Relaxed structures from a DFT study of a neutral O atom on N's site in clean InN(10-10)

They can include metastable forms and reference structures, such as a clean host or a free molecule. Learned potentials proposed many of the starting structures, and made any amorphous part.

A slab (H16In80N79O, net moment 1 μB), relaxed in r2SCAN+rVV10 with the first 48 atoms held:
176
Lattice="14.1508 0 0 0 11.4112 0 0 0 27.5" pbc="T T F"
H 0 5.147 6
H 3.538 5.147 6
H 7.075 5.147 6
H 10.613 5.147 6
H 0 10.852 6
H 3.538 10.852 6
H 7.075 10.852 6
H 10.613 10.852 6
H 0 2.487 6.701
H 3.538 2.487 6.701
H 7.075 2.487 6.701
H 10.613 2.487 6.701
H 0 8.193 6.701
H 3.538 8.193 6.701
H 7.075 8.193 6.701
H 10.613 8.193 6.701
In 0 0 7.658
In 3.538 0 7.658
In 7.075 0 7.658
In 10.613 0 7.658
N 0 2.165 7.658
N 3.538 2.165 7.658
N 7.075 2.165 7.658
N 10.613 2.165 7.658
In 0 5.706 7.658
In 3.538 5.706 7.658
In 7.075 5.706 7.658
In 10.613 5.706 7.658
N 0 7.87 7.658
N 3.538 7.87 7.658
N 7.075 7.87 7.658
N 10.613 7.87 7.658
In 1.769 2.853 8.68
In 5.307 2.853 8.68
In 8.844 2.853 8.68
In 12.382 2.853 8.68
N 1.769 5.018 8.68
N 5.307 5.018 8.68
N 8.844 5.018 8.68
N 12.382 5.018 8.68
In 1.769 8.558 8.68
In 5.307 8.558 8.68
In 8.844 8.558 8.68
In 12.382 8.558 8.68
N 1.769 10.723 8.68
N 5.307 10.723 8.68
N 8.844 10.723 8.68
N 12.382 10.723 8.68
N 1.766 2.14 10.702
N 5.307 2.14 10.702
N 8.847 2.14 10.702
N 12.382 2.141 10.703
In 1.766 5.672 10.72
In 5.307 5.672 10.719
In 8.847 5.672 10.72
In 12.382 5.672 10.72
N 1.767 7.846 10.703
N 5.307 7.846 10.703
N 8.846 7.846 10.703
N 12.382 7.846 10.703
In 1.767 11.377 10.721
In 5.307 11.377 10.721
In 8.846 11.377 10.721
In 12.382 11.377 10.721
In -0.001 2.83 11.741
In 3.536 2.83 11.735
In 7.077 2.83 11.735
In 10.614 2.83 11.741
N 3.536 4.993 11.75
N 7.077 4.993 11.75
In -0.001 8.537 11.74
In 3.536 8.537 11.735
In 7.077 8.537 11.735
In 10.614 8.537 11.74
N 10.615 4.993 11.757
N 14.149 4.993 11.757
N -0.001 10.7 11.758
N 3.537 10.7 11.754
N 7.076 10.7 11.754
N 10.614 10.7 11.758
N -0.001 2.14 13.784
N 3.535 2.139 13.776
N 7.078 2.139 13.776
N 10.614 2.14 13.784
In 3.534 5.678 13.787
In 7.079 5.678 13.787
In 10.617 5.677 13.797
In 14.147 5.677 13.797
N -0.001 7.844 13.782
N 3.535 7.845 13.777
N 7.078 7.845 13.777
N 10.614 7.844 13.782
In -0.001 11.384 13.799
In 3.536 11.384 13.794
In 7.077 11.384 13.794
In 10.614 11.384 13.799
In 1.771 2.829 14.801
In 5.307 2.83 14.788
In 8.842 2.829 14.801
In 12.382 2.832 14.804
N 1.768 4.993 14.812
N 5.307 4.993 14.799
N 8.845 4.993 14.812
N 12.382 4.995 14.829
In 1.768 8.54 14.796
In 5.307 8.542 14.786
In 8.845 8.54 14.796
In 12.382 8.538 14.801
N 1.769 10.702 14.82
N 5.307 10.702 14.813
N 8.844 10.702 14.82
N 12.382 10.7 14.823
N 5.307 2.132 16.831
In 5.307 5.68 16.841
N 1.769 7.84 16.846
N 5.307 7.847 16.836
N 8.844 7.839 16.846
N 1.78 2.141 16.853
N 8.834 2.141 16.852
N 12.382 2.138 16.856
In 1.759 5.669 16.861
In 8.854 5.669 16.861
In 12.382 5.667 16.889
N 12.382 7.838 16.85
In 1.769 11.382 16.876
In 5.307 11.376 16.869
In 8.844 11.382 16.876
In 12.382 11.378 16.879
In 0.007 2.845 17.832
In 3.561 2.843 17.843
In 7.052 2.843 17.843
In 10.606 2.845 17.832
In 0.001 8.555 17.827
In 3.539 8.558 17.818
In 7.074 8.558 17.818
In 10.612 8.555 17.827
N 0.005 5.001 17.901
N 3.544 5.001 17.855
N 7.069 5.001 17.855
N 10.608 5.001 17.901
N 0.002 10.709 17.891
N 3.539 10.71 17.89
N 7.074 10.71 17.89
N 10.612 10.709 17.891
N 0.003 2.122 19.926
N 10.61 2.121 19.926
N 3.558 2.154 19.922
N 7.055 2.154 19.921
In 3.496 5.661 19.924
In 7.117 5.661 19.924
N 0.006 7.822 19.918
N 3.555 7.806 19.915
N 7.058 7.806 19.915
N 10.607 7.822 19.918
In 0.007 5.669 20.023
In 10.606 5.669 20.023
In 0.001 11.375 20.012
In 3.533 11.405 20.001
In 7.08 11.405 20
In 10.612 11.375 20.012
In 1.778 2.99 20.691
In 8.835 2.99 20.691
In 12.382 2.998 20.683
O 5.306 4.917 20.677
In 1.78 8.703 20.674
In 5.307 8.738 20.661
In 8.833 8.703 20.674
In 12.382 8.703 20.677
N 1.776 10.724 20.938
N 8.837 10.724 20.938
N 12.382 10.725 20.945
N 5.307 10.754 20.937
In 5.306 2.823 20.988
N 1.794 5.022 20.96
N 8.819 5.021 20.96
N 12.382 5.022 20.952

A slab (H16In80N79O, net moment 1 μB), relaxed in r2SCAN+rVV10 with the first 48 atoms held:
176
Lattice="14.1508 0 0 0 11.4112 0 0 0 27.5" pbc="T T F"
H 0 5.147 6
H 3.538 5.147 6
H 7.075 5.147 6
H 10.613 5.147 6
H 0 10.852 6
H 3.538 10.852 6
H 7.075 10.852 6
H 10.613 10.852 6
H 0 2.487 6.701
H 3.538 2.487 6.701
H 7.075 2.487 6.701
H 10.613 2.487 6.701
H 0 8.193 6.701
H 3.538 8.193 6.701
H 7.075 8.193 6.701
H 10.613 8.193 6.701
In 0 0 7.658
In 3.538 0 7.658
In 7.075 0 7.658
In 10.613 0 7.658
N 0 2.165 7.658
N 3.538 2.165 7.658
N 7.075 2.165 7.658
N 10.613 2.165 7.658
In 0 5.706 7.658
In 3.538 5.706 7.658
In 7.075 5.706 7.658
In 10.613 5.706 7.658
N 0 7.87 7.658
N 3.538 7.87 7.658
N 7.075 7.87 7.658
N 10.613 7.87 7.658
In 1.769 2.853 8.68
In 5.307 2.853 8.68
In 8.844 2.853 8.68
In 12.382 2.853 8.68
N 1.769 5.018 8.68
N 5.307 5.018 8.68
N 8.844 5.018 8.68
N 12.382 5.018 8.68
In 1.769 8.558 8.68
In 5.307 8.558 8.68
In 8.844 8.558 8.68
In 12.382 8.558 8.68
N 1.769 10.723 8.68
N 5.307 10.723 8.68
N 8.844 10.723 8.68
N 12.382 10.723 8.68
N 1.769 2.141 10.703
N 5.307 2.141 10.703
N 8.845 2.14 10.702
N 12.381 2.14 10.702
In 1.769 5.672 10.72
In 5.307 5.672 10.72
In 8.845 5.672 10.721
In 12.381 5.672 10.721
N 1.769 7.846 10.703
N 5.307 7.846 10.703
N 8.845 7.846 10.703
N 12.381 7.846 10.703
In 1.768 11.377 10.72
In 5.307 11.377 10.72
In 8.845 11.377 10.72
In 12.381 11.377 10.72
In -0.001 2.832 11.735
In 3.538 2.832 11.735
In 7.077 2.832 11.735
In 10.613 2.831 11.738
In -0.001 8.536 11.738
In 3.538 8.537 11.736
In 7.076 8.536 11.738
In 10.613 8.536 11.739
N 0 4.995 11.757
N 3.538 4.995 11.757
N 7.075 4.995 11.757
N 10.613 4.994 11.758
N 0 10.699 11.754
N 3.538 10.7 11.754
N 7.076 10.699 11.754
N 10.613 10.699 11.755
N 3.538 2.142 13.781
N 7.078 2.139 13.779
N 10.613 2.138 13.78
N 14.148 2.138 13.779
In 3.538 5.68 13.795
In 7.077 5.68 13.796
In 10.613 5.678 13.798
In 14.149 5.68 13.797
N 0 7.846 13.782
N 3.538 7.846 13.78
N 7.076 7.846 13.782
N 10.613 7.844 13.783
In 3.538 11.386 13.791
In 7.079 11.383 13.792
In 10.613 11.383 13.795
In 14.147 11.383 13.792
In 1.763 2.836 14.785
In 5.312 2.836 14.785
In 8.847 2.834 14.795
In 12.38 2.834 14.795
N 1.769 4.997 14.823
N 5.306 4.997 14.823
N 8.844 4.996 14.823
N 12.382 4.996 14.823
In 1.769 8.541 14.793
In 5.307 8.542 14.793
In 8.845 8.538 14.799
In 12.382 8.538 14.799
N 1.769 10.704 14.814
N 5.307 10.704 14.814
N 8.845 10.7 14.819
N 12.381 10.7 14.819
N 1.765 2.138 16.847
N 5.31 2.138 16.847
N 8.842 2.136 16.846
N 12.384 2.136 16.846
N 1.772 7.853 16.849
N 5.303 7.853 16.848
In 1.763 5.686 16.872
In 5.312 5.686 16.871
In 8.848 5.673 16.878
In 12.379 5.672 16.878
N 8.844 7.841 16.851
N 12.382 7.841 16.851
In 1.758 11.378 16.863
In 5.317 11.378 16.863
In 8.848 11.376 16.872
In 12.378 11.376 16.872
In 3.537 2.885 17.75
In 10.613 2.846 17.826
In 7.079 2.861 17.822
In 14.148 2.86 17.823
In -0.001 8.551 17.833
In 3.538 8.563 17.831
In 7.076 8.551 17.833
In 10.613 8.553 17.832
N 0.003 5.012 17.896
N 3.538 5.014 17.895
N 7.072 5.013 17.896
N 10.613 5 17.896
N -0.001 10.705 17.884
N 3.538 10.732 17.878
N 7.076 10.705 17.884
N 10.613 10.708 17.893
N 0.004 2.111 19.906
O 3.539 2.147 19.872
N 7.073 2.111 19.906
N 10.613 2.114 19.915
N 0.013 7.831 19.933
N 3.538 7.846 19.931
N 7.063 7.832 19.933
N 10.613 7.82 19.922
In 0.001 5.675 20.012
In 3.538 5.685 20.005
In 7.075 5.676 20.013
In 10.613 5.667 20.015
In 3.537 11.349 19.976
In 7.092 11.371 19.993
In 10.613 11.37 20.012
In 14.133 11.371 19.993
In 1.719 2.987 20.744
In 5.358 2.988 20.74
In 8.85 2.995 20.688
In 12.377 2.994 20.689
In 1.768 8.732 20.704
In 5.307 8.733 20.703
In 8.847 8.698 20.696
In 12.379 8.697 20.697
N 1.786 5.004 20.938
N 5.29 5.004 20.939
N 1.771 10.775 20.936
N 5.303 10.776 20.936
N 8.838 5.019 20.951
N 12.388 5.018 20.951
N 8.844 10.723 20.953
N 12.382 10.723 20.953

A slab (H16In80N79O), relaxed in r2SCAN+rVV10 with the first 48 atoms held:
176
Lattice="14.1508 0 0 0 11.4112 0 0 0 27.5" pbc="T T F"
H 0 5.147 6
H 3.538 5.147 6
H 7.075 5.147 6
H 10.613 5.147 6
H 0 10.852 6
H 3.538 10.852 6
H 7.075 10.852 6
H 10.613 10.852 6
H 0 2.487 6.701
H 3.538 2.487 6.701
H 7.075 2.487 6.701
H 10.613 2.487 6.701
H 0 8.193 6.701
H 3.538 8.193 6.701
H 7.075 8.193 6.701
H 10.613 8.193 6.701
In 0 0 7.658
In 3.538 0 7.658
In 7.075 0 7.658
In 10.613 0 7.658
N 0 2.165 7.658
N 3.538 2.165 7.658
N 7.075 2.165 7.658
N 10.613 2.165 7.658
In 0 5.706 7.658
In 3.538 5.706 7.658
In 7.075 5.706 7.658
In 10.613 5.706 7.658
N 0 7.87 7.658
N 3.538 7.87 7.658
N 7.075 7.87 7.658
N 10.613 7.87 7.658
In 1.769 2.853 8.68
In 5.307 2.853 8.68
In 8.844 2.853 8.68
In 12.382 2.853 8.68
N 1.769 5.018 8.68
N 5.307 5.018 8.68
N 8.844 5.018 8.68
N 12.382 5.018 8.68
In 1.769 8.558 8.68
In 5.307 8.558 8.68
In 8.844 8.558 8.68
In 12.382 8.558 8.68
N 1.769 10.723 8.68
N 5.307 10.723 8.68
N 8.844 10.723 8.68
N 12.382 10.723 8.68
N 1.768 2.141 10.703
N 5.307 2.141 10.703
N 8.845 2.14 10.702
N 12.382 2.14 10.702
In 1.768 5.673 10.719
In 5.307 5.673 10.719
In 8.845 5.672 10.721
In 12.382 5.672 10.721
N 1.769 7.847 10.704
N 5.307 7.847 10.704
N 8.844 7.846 10.704
N 12.383 7.846 10.704
In 1.768 11.378 10.72
In 5.308 11.378 10.72
In 8.845 11.377 10.72
In 12.381 11.377 10.72
In -0.001 2.83 11.736
In 3.538 2.83 11.733
In 7.077 2.83 11.736
In 10.613 2.83 11.737
In 0 8.537 11.739
In 3.538 8.54 11.734
In 7.076 8.537 11.739
In 10.613 8.536 11.739
N 0.003 4.994 11.759
N 3.538 4.994 11.756
N 7.073 4.994 11.759
N 10.613 4.994 11.758
N 0 10.7 11.756
N 3.538 10.702 11.755
N 7.075 10.7 11.756
N 10.613 10.699 11.756
N -0.001 2.141 13.78
N 3.538 2.14 13.778
N 7.077 2.141 13.78
N 10.613 2.139 13.779
In 3.538 5.691 13.785
In 7.078 5.68 13.794
In 10.613 5.678 13.798
In 14.148 5.68 13.794
N 0.003 7.845 13.785
N 7.072 7.845 13.785
N 10.613 7.844 13.782
N 3.538 7.853 13.781
In 3.538 11.384 13.794
In 7.08 11.384 13.795
In 10.613 11.383 13.795
In 14.147 11.384 13.795
In 1.768 2.832 14.785
In 5.307 2.832 14.785
In 8.847 2.833 14.796
In 12.379 2.833 14.796
N 1.782 4.996 14.826
N 5.294 4.996 14.826
N 8.841 4.996 14.824
N 12.385 4.996 14.824
In 1.77 8.547 14.796
In 5.306 8.547 14.796
In 8.846 8.539 14.799
In 12.381 8.539 14.799
N 1.768 10.708 14.822
N 5.307 10.708 14.822
N 8.845 10.701 14.82
N 12.382 10.701 14.82
N 8.847 2.136 16.845
N 12.379 2.136 16.845
N 1.766 2.165 16.846
N 5.31 2.165 16.846
In 1.718 5.692 16.848
In 5.357 5.692 16.848
N 8.841 7.842 16.85
N 12.385 7.842 16.85
In 8.851 5.674 16.878
In 12.375 5.674 16.878
N 1.78 7.838 16.855
N 5.295 7.838 16.855
In 1.761 11.389 16.872
In 5.314 11.389 16.871
In 8.849 11.377 16.875
In 12.377 11.377 16.875
In 3.538 2.785 17.831
In 7.09 2.846 17.835
In 10.613 2.846 17.835
In 14.136 2.846 17.835
In 3.538 8.582 17.832
In 7.078 8.562 17.833
In 10.613 8.554 17.834
In 14.148 8.562 17.833
N 0.007 5.002 17.897
O 3.538 4.991 17.853
N 7.068 5.002 17.897
N 10.613 5.002 17.899
N 0.002 10.715 17.888
N 3.538 10.734 17.885
N 7.074 10.715 17.888
N 10.613 10.708 17.894
N 3.538 2.141 19.91
N 7.086 2.12 19.918
N 10.613 2.12 19.922
N 14.14 2.12 19.918
N 0.001 7.836 19.921
N 3.538 7.836 19.912
N 7.075 7.836 19.921
N 10.613 7.826 19.922
In 7.095 5.687 20.01
In 10.613 5.674 20.02
In 14.132 5.687 20.01
In 3.538 11.385 20.011
In 7.084 11.377 20.011
In 10.613 11.377 20.015
In 14.142 11.377 20.011
In 3.538 5.709 20.11
In 1.754 2.981 20.689
In 5.322 2.981 20.689
In 8.852 2.998 20.703
In 12.375 2.998 20.703
In 1.762 8.722 20.694
In 5.313 8.722 20.694
In 8.849 8.707 20.701
In 12.377 8.707 20.701
N 1.76 5.01 20.902
N 5.316 5.01 20.902
N 1.769 10.746 20.945
N 5.306 10.746 20.945
N 8.845 5.023 20.958
N 12.382 5.023 20.957
N 8.846 10.731 20.955
N 12.381 10.731 20.955

A slab (H16In80N79O, net moment 0.1 μB), relaxed in r2SCAN+rVV10 with the first 48 atoms held:
176
Lattice="14.1508 0 0 0 11.4112 0 0 0 27.5" pbc="T T F"
H 0 5.147 6
H 3.538 5.147 6
H 7.075 5.147 6
H 10.613 5.147 6
H 0 10.852 6
H 3.538 10.852 6
H 7.075 10.852 6
H 10.613 10.852 6
H 0 2.487 6.701
H 3.538 2.487 6.701
H 7.075 2.487 6.701
H 10.613 2.487 6.701
H 0 8.193 6.701
H 3.538 8.193 6.701
H 7.075 8.193 6.701
H 10.613 8.193 6.701
In 0 0 7.658
In 3.538 0 7.658
In 7.075 0 7.658
In 10.613 0 7.658
N 0 2.165 7.658
N 3.538 2.165 7.658
N 7.075 2.165 7.658
N 10.613 2.165 7.658
In 0 5.706 7.658
In 3.538 5.706 7.658
In 7.075 5.706 7.658
In 10.613 5.706 7.658
N 0 7.87 7.658
N 3.538 7.87 7.658
N 7.075 7.87 7.658
N 10.613 7.87 7.658
In 1.769 2.853 8.68
In 5.307 2.853 8.68
In 8.844 2.853 8.68
In 12.382 2.853 8.68
N 1.769 5.018 8.68
N 5.307 5.018 8.68
N 8.844 5.018 8.68
N 12.382 5.018 8.68
In 1.769 8.558 8.68
In 5.307 8.558 8.68
In 8.844 8.558 8.68
In 12.382 8.558 8.68
N 1.769 10.723 8.68
N 5.307 10.723 8.68
N 8.844 10.723 8.68
N 12.382 10.723 8.68
N 1.768 2.141 10.703
N 5.307 2.141 10.703
N 8.845 2.14 10.702
N 12.382 2.14 10.702
In 1.768 5.673 10.719
In 5.307 5.673 10.719
In 8.845 5.672 10.721
In 12.382 5.672 10.721
N 1.769 7.847 10.704
N 5.307 7.847 10.704
N 8.844 7.846 10.704
N 12.383 7.845 10.704
In 1.768 11.378 10.72
In 5.308 11.378 10.72
In 8.845 11.376 10.72
In 12.381 11.377 10.72
In -0.001 2.83 11.736
In 3.538 2.83 11.733
In 7.077 2.83 11.736
In 10.613 2.83 11.737
In 0 8.537 11.739
In 3.538 8.54 11.734
In 7.076 8.536 11.739
In 10.613 8.536 11.739
N 0.002 4.994 11.759
N 3.538 4.994 11.756
N 7.073 4.994 11.759
N 10.613 4.994 11.758
N 0 10.699 11.756
N 3.538 10.702 11.755
N 7.075 10.699 11.756
N 10.613 10.699 11.756
N -0.001 2.141 13.78
N 3.538 2.14 13.778
N 7.077 2.141 13.78
N 10.613 2.139 13.779
In 3.538 5.69 13.785
In 7.078 5.68 13.795
In 10.613 5.678 13.798
In 14.148 5.68 13.795
N 0.003 7.845 13.785
N 7.072 7.845 13.785
N 10.613 7.843 13.782
N 3.538 7.853 13.782
In 3.538 11.384 13.794
In 7.08 11.384 13.795
In 10.613 11.383 13.796
In 14.147 11.384 13.795
In 1.768 2.832 14.784
In 5.307 2.832 14.784
In 8.847 2.833 14.796
In 12.379 2.833 14.796
N 1.782 4.996 14.826
N 5.294 4.996 14.826
N 8.841 4.996 14.824
N 12.385 4.996 14.824
In 1.77 8.547 14.796
In 5.306 8.547 14.796
In 8.845 8.539 14.799
In 12.381 8.539 14.799
N 1.768 10.708 14.822
N 5.307 10.708 14.822
N 8.845 10.7 14.82
N 12.382 10.7 14.82
N 8.847 2.136 16.845
N 12.379 2.136 16.845
N 1.766 2.164 16.846
N 5.31 2.165 16.846
In 1.718 5.691 16.848
In 5.357 5.691 16.848
N 8.841 7.842 16.85
N 12.385 7.842 16.85
In 8.852 5.674 16.878
In 12.375 5.674 16.878
N 1.78 7.837 16.855
N 5.295 7.837 16.855
In 1.761 11.388 16.872
In 5.314 11.388 16.872
In 8.849 11.376 16.875
In 12.377 11.376 16.875
In 3.538 2.787 17.831
In 7.09 2.846 17.834
In 10.613 2.845 17.835
In 14.136 2.846 17.835
In 3.538 8.58 17.832
In 7.078 8.561 17.833
In 10.613 8.554 17.834
In 14.148 8.561 17.833
N 0.007 5.002 17.897
O 3.538 4.992 17.853
N 7.068 5.002 17.898
N 10.613 5.001 17.9
N 0.002 10.715 17.888
N 3.538 10.733 17.885
N 7.074 10.715 17.888
N 10.613 10.708 17.895
N 3.538 2.141 19.909
N 7.086 2.121 19.918
N 10.613 2.121 19.922
N 14.14 2.121 19.918
N 0.001 7.837 19.921
N 3.538 7.837 19.913
N 7.075 7.837 19.921
N 10.613 7.826 19.922
In 7.094 5.687 20.011
In 10.613 5.675 20.021
In 14.132 5.687 20.011
In 3.538 11.386 20.009
In 7.085 11.378 20.01
In 10.613 11.378 20.015
In 14.142 11.378 20.01
In 3.538 5.709 20.111
In 1.754 2.98 20.689
In 5.322 2.98 20.689
In 8.852 2.998 20.704
In 12.375 2.998 20.704
In 1.763 8.723 20.694
In 5.313 8.724 20.694
In 8.849 8.707 20.701
In 12.377 8.707 20.701
N 1.76 5.01 20.903
N 5.316 5.01 20.903
N 1.77 10.748 20.945
N 5.306 10.748 20.945
N 8.844 5.024 20.957
N 12.382 5.024 20.958
N 8.846 10.732 20.955
N 12.381 10.732 20.956

A slab (H16In80N79O), relaxed in r2SCAN+rVV10 with the first 48 atoms held:
176
Lattice="14.1508 0 0 0 11.4112 0 0 0 27.5" pbc="T T F"
H 0 5.147 6
H 3.538 5.147 6
H 7.075 5.147 6
H 10.613 5.147 6
H 0 10.852 6
H 3.538 10.852 6
H 7.075 10.852 6
H 10.613 10.852 6
H 0 2.487 6.701
H 3.538 2.487 6.701
H 7.075 2.487 6.701
H 10.613 2.487 6.701
H 0 8.193 6.701
H 3.538 8.193 6.701
H 7.075 8.193 6.701
H 10.613 8.193 6.701
In 0 0 7.658
In 3.538 0 7.658
In 7.075 0 7.658
In 10.613 0 7.658
N 0 2.165 7.658
N 3.538 2.165 7.658
N 7.075 2.165 7.658
N 10.613 2.165 7.658
In 0 5.706 7.658
In 3.538 5.706 7.658
In 7.075 5.706 7.658
In 10.613 5.706 7.658
N 0 7.87 7.658
N 3.538 7.87 7.658
N 7.075 7.87 7.658
N 10.613 7.87 7.658
In 1.769 2.853 8.68
In 5.307 2.853 8.68
In 8.844 2.853 8.68
In 12.382 2.853 8.68
N 1.769 5.018 8.68
N 5.307 5.018 8.68
N 8.844 5.018 8.68
N 12.382 5.018 8.68
In 1.769 8.558 8.68
In 5.307 8.558 8.68
In 8.844 8.558 8.68
In 12.382 8.558 8.68
N 1.769 10.723 8.68
N 5.307 10.723 8.68
N 8.844 10.723 8.68
N 12.382 10.723 8.68
N 1.769 2.14 10.705
N 5.306 2.142 10.707
N 8.844 2.14 10.705
N 12.382 2.139 10.702
In 1.768 5.672 10.72
In 5.306 5.673 10.72
In 8.845 5.672 10.721
In 12.382 5.672 10.72
N 1.769 7.846 10.703
N 5.306 7.847 10.703
N 8.844 7.846 10.703
N 12.382 7.846 10.702
In 1.766 11.376 10.719
In 5.307 11.378 10.719
In 8.847 11.376 10.719
In 12.382 11.376 10.72
In 3.534 2.833 11.733
In 7.079 2.833 11.733
In 10.616 2.832 11.737
In 14.148 2.832 11.737
In -0.001 8.536 11.738
In 3.537 8.538 11.735
In 7.076 8.537 11.735
In 10.614 8.536 11.738
N 0 4.994 11.756
N 3.539 4.995 11.76
N 7.074 4.995 11.76
N 10.613 4.994 11.756
N 0 10.699 11.755
N 3.538 10.702 11.755
N 7.075 10.702 11.755
N 10.613 10.699 11.755
N 0 2.137 13.779
N 3.536 2.139 13.792
N 7.077 2.139 13.79
N 10.613 2.137 13.779
In 3.533 5.688 13.796
In 7.08 5.687 13.796
In 10.617 5.68 13.796
In 14.147 5.68 13.796
N -0.001 7.845 13.78
N 10.613 7.844 13.78
N 3.54 7.852 13.781
N 7.072 7.852 13.781
In 3.526 11.381 13.791
In 7.087 11.381 13.792
In 10.617 11.381 13.795
In 14.146 11.381 13.795
In 5.307 2.857 14.73
In 1.759 2.843 14.792
In 8.854 2.843 14.793
In 12.382 2.832 14.797
N 1.769 5.001 14.82
N 5.306 4.993 14.83
N 8.843 5.002 14.82
N 12.382 4.993 14.821
In 1.765 8.537 14.798
In 5.306 8.549 14.793
In 8.848 8.537 14.798
In 12.382 8.536 14.8
N 1.767 10.7 14.818
N 5.306 10.727 14.819
N 8.846 10.699 14.819
N 12.382 10.698 14.821
N 1.78 2.132 16.836
O 5.307 2.142 16.839
N 8.834 2.132 16.837
N 12.383 2.132 16.845
N 1.772 7.846 16.849
N 8.841 7.846 16.849
N 12.382 7.837 16.847
N 5.306 7.867 16.847
In 1.766 5.678 16.875
In 5.307 5.699 16.875
In 8.847 5.677 16.876
In 12.382 5.667 16.879
In 5.307 11.313 16.875
In 1.757 11.372 16.872
In 8.856 11.372 16.872
In 12.382 11.372 16.878
In 10.616 2.844 17.832
In 14.149 2.845 17.831
In 10.616 8.548 17.836
In 14.147 8.548 17.836
In 3.531 8.562 17.838
In 7.082 8.562 17.837
In 3.49 2.867 17.86
In 7.124 2.865 17.859
N 0.004 4.998 17.889
N 3.551 4.998 17.88
N 7.063 4.996 17.88
N 10.609 4.998 17.89
N 0 10.704 17.892
N 3.538 10.734 17.89
N 7.075 10.733 17.891
N 10.614 10.704 17.892
N 0.003 2.113 19.915
N 3.55 2.12 19.906
N 7.062 2.12 19.906
N 10.61 2.114 19.916
N 0.001 7.819 19.922
N 3.535 7.828 19.915
N 7.077 7.828 19.915
N 10.612 7.819 19.922
In -0.001 5.665 20.014
In 3.535 5.675 20.017
In 7.076 5.675 20.016
In 10.615 5.665 20.014
In 3.539 11.375 20.024
In 7.075 11.375 20.025
In 10.616 11.371 20.014
In 14.147 11.371 20.012
In 1.764 2.983 20.707
In 5.306 3.007 20.708
In 8.848 2.986 20.705
In 12.382 2.987 20.694
In 1.764 8.7 20.699
In 5.306 8.695 20.699
In 8.849 8.699 20.7
In 12.382 8.694 20.698
N 1.772 5.009 20.94
N 5.306 5.031 20.948
N 8.841 5.012 20.939
N 12.382 5.012 20.946
N 1.769 10.727 20.945
N 5.306 10.721 20.949
N 8.845 10.726 20.947
N 12.382 10.72 20.949
